Relaxed structures: Ir(001) on Ca-ended CaZrO3(010) (orthorhombic perovskite structure)

The metal film is strained to fit the substrate, and the learned potential PET-MAD placed it. DFT then relaxed the substrate's upper half and the film's two nearest planes, with the rest of the film rigid.

The substrate's slab alone (16 Ca, 48 O and 16 Zr atoms), relaxed in r2SCAN+rVV10:
80
Lattice="5.5648 5.7553 0 -5.5648 5.7553 0 0 0 33.506" pbc="T T F"
O 1.073 3.999 5.5
O -3.855 6.876 5.5
O 1.71 6.877 5.5
O 1.073 9.755 5.5
Zr 2.654 2.89 5.963
Zr -5.436 5.767 5.963
Zr 0.129 5.768 5.963
Zr 2.654 8.645 5.963
O -1.201 1.574 6.319
O -1.581 4.452 6.319
O 3.983 4.452 6.319
O -1.201 7.329 6.319
Ca -0.157 3.131 7.749
Ca -2.625 6.009 7.749
Ca 2.939 6.009 7.749
Ca -0.157 8.887 7.749
O 2.148 2.656 7.872
O -4.93 5.534 7.872
O 0.634 5.534 7.872
O 2.148 8.412 7.872
O -1.117 1.706 9.384
O -1.665 4.584 9.385
O 3.899 4.584 9.385
O -1.117 7.461 9.384
Zr -0.002 5.741 9.888
Zr -2.78 8.618 9.888
Zr 2.785 8.618 9.888
Zr -0.002 11.496 9.888
O 1.128 4.059 10.365
O -3.911 6.937 10.366
O 1.654 6.937 10.366
O 1.128 9.814 10.365
Ca 0.076 2.578 11.866
O -2.177 3.12 11.866
Ca -2.859 5.455 11.866
Ca 2.706 5.455 11.866
O -0.605 5.998 11.866
O 4.96 5.998 11.866
Ca 0.076 8.333 11.866
O -2.178 8.875 11.866
O 1.092 4.019 13.413
O -3.873 6.894 13.416
O 1.693 6.896 13.416
O 1.09 9.772 13.419
Zr 0.001 0.001 13.875
Zr -2.782 2.877 13.877
Zr 2.779 2.877 13.873
Zr 0.002 5.754 13.873
O -1.093 1.727 14.338
O -1.687 4.604 14.332
O 3.877 4.602 14.334
O -1.096 7.48 14.331
Ca -0.064 8.933 15.849
O 2.184 2.63 15.86
Ca -0.062 3.183 15.875
O -4.972 5.509 15.864
O 0.595 5.52 15.861
Ca -2.722 6.055 15.85
Ca 2.849 6.057 15.854
O 2.187 8.389 15.865
O -1.045 1.795 17.477
O -1.752 4.683 17.471
O 3.812 4.681 17.477
O -1.042 7.56 17.474
Zr 2.757 2.858 17.898
Zr 0.012 5.74 17.898
Zr 2.76 8.614 17.905
Zr 0.016 11.49 17.902
O 1.015 3.965 18.28
O -3.827 6.855 18.32
O 1.734 6.861 18.328
O 1.036 9.735 18.322
Ca -0.13 2.519 19.669
Ca -2.651 5.393 19.666
Ca 2.917 5.407 19.667
Ca -0.153 8.277 19.662
O -2.237 3.179 19.834
O 5.022 6.045 19.838
O -0.54 6.052 19.832
O -2.266 8.926 19.836

The substrate's slab alone (16 Ca, 48 O and 16 Zr atoms), relaxed in r2SCAN+rVV10:
80
Lattice="5.5648 5.7553 0 -5.5648 5.7553 0 0 0 33.506" pbc="T T F"
O 1.073 3.999 5.5
O -3.855 6.876 5.5
O 1.71 6.877 5.5
O 1.073 9.755 5.5
Zr 2.654 2.89 5.963
Zr -5.436 5.767 5.963
Zr 0.129 5.768 5.963
Zr 2.654 8.645 5.963
O -1.201 1.574 6.319
O -1.581 4.452 6.319
O 3.983 4.452 6.319
O -1.201 7.329 6.319
Ca -0.157 3.131 7.749
Ca -2.625 6.009 7.749
Ca 2.939 6.009 7.749
Ca -0.157 8.887 7.749
O 2.148 2.656 7.872
O -4.93 5.534 7.872
O 0.634 5.534 7.872
O 2.148 8.412 7.872
O -1.117 1.706 9.384
O -1.665 4.584 9.385
O 3.899 4.584 9.385
O -1.117 7.461 9.384
Zr -0.002 5.741 9.888
Zr -2.78 8.618 9.888
Zr 2.785 8.618 9.888
Zr -0.002 11.496 9.888
O 1.128 4.059 10.365
O -3.911 6.937 10.366
O 1.654 6.937 10.366
O 1.128 9.814 10.365
Ca 0.076 2.578 11.866
O -2.177 3.12 11.866
Ca -2.859 5.455 11.866
Ca 2.706 5.455 11.866
O -0.605 5.998 11.866
O 4.96 5.998 11.866
Ca 0.076 8.333 11.866
O -2.178 8.875 11.866
O 1.095 4.026 13.403
O -3.878 6.904 13.403
O 1.687 6.904 13.403
O 1.095 9.781 13.403
Zr 2.779 2.88 13.874
Zr -5.561 5.757 13.873
Zr 0.003 5.757 13.873
Zr 2.779 8.635 13.874
O -1.097 1.727 14.332
O -1.686 4.605 14.332
O 3.879 4.605 14.332
O -1.097 7.482 14.332
O 2.183 2.634 15.861
Ca -0.068 3.182 15.856
O -4.966 5.512 15.861
O 0.599 5.512 15.861
Ca -2.714 6.059 15.855
Ca 2.85 6.059 15.855
O 2.183 8.389 15.861
Ca -0.068 8.937 15.856
O -1.039 1.801 17.469
O -1.744 4.679 17.47
O 3.821 4.679 17.47
O -1.04 7.557 17.469
Zr 2.763 2.861 17.902
Zr -5.546 5.738 17.902
Zr 0.019 5.738 17.902
Zr 2.763 8.616 17.902
O 1.04 3.982 18.322
O -3.823 6.86 18.322
O 1.742 6.86 18.322
O 1.04 9.738 18.322
Ca -0.135 2.521 19.669
Ca -2.648 5.398 19.669
Ca 2.917 5.399 19.669
Ca -0.135 8.276 19.669
O -2.242 3.173 19.832
O -0.542 6.051 19.832
O 5.023 6.051 19.832
O -2.242 8.928 19.832

The strained film alone (36 Ir atoms), relaxed in r2SCAN+rVV10:
36
Lattice="5.5648 5.7553 0 -5.5648 5.7553 0 0 0 33.506" pbc="T T F"
Ir 0.187 1.38 22.075
Ir -1.668 3.299 22.075
Ir 2.042 3.299 22.075
Ir -3.523 5.217 22.075
Ir 0.187 5.217 22.075
Ir 3.897 5.217 22.075
Ir -1.668 7.136 22.075
Ir 2.042 7.136 22.075
Ir 0.187 9.054 22.075
Ir 0.188 3.299 23.926
Ir -1.667 5.218 23.926
Ir 2.043 5.218 23.926
Ir -3.522 7.136 23.926
Ir 0.188 7.136 23.926
Ir 3.898 7.136 23.926
Ir -1.667 9.055 23.926
Ir 2.043 9.055 23.926
Ir 0.188 10.973 23.926
Ir 0.188 1.382 25.89
Ir -1.667 3.3 25.89
Ir 2.043 3.3 25.89
Ir -3.522 5.219 25.89
Ir 0.188 5.219 25.89
Ir 3.898 5.219 25.89
Ir -1.667 7.137 25.89
Ir 2.043 7.137 25.89
Ir 0.188 9.056 25.89
Ir 0.188 3.3 27.807
Ir -1.667 5.219 27.807
Ir 2.043 5.219 27.807
Ir -3.522 7.137 27.807
Ir 0.188 7.137 27.807
Ir 3.898 7.137 27.807
Ir -1.667 9.056 27.807
Ir 2.043 9.056 27.807
Ir 0.188 10.974 27.807
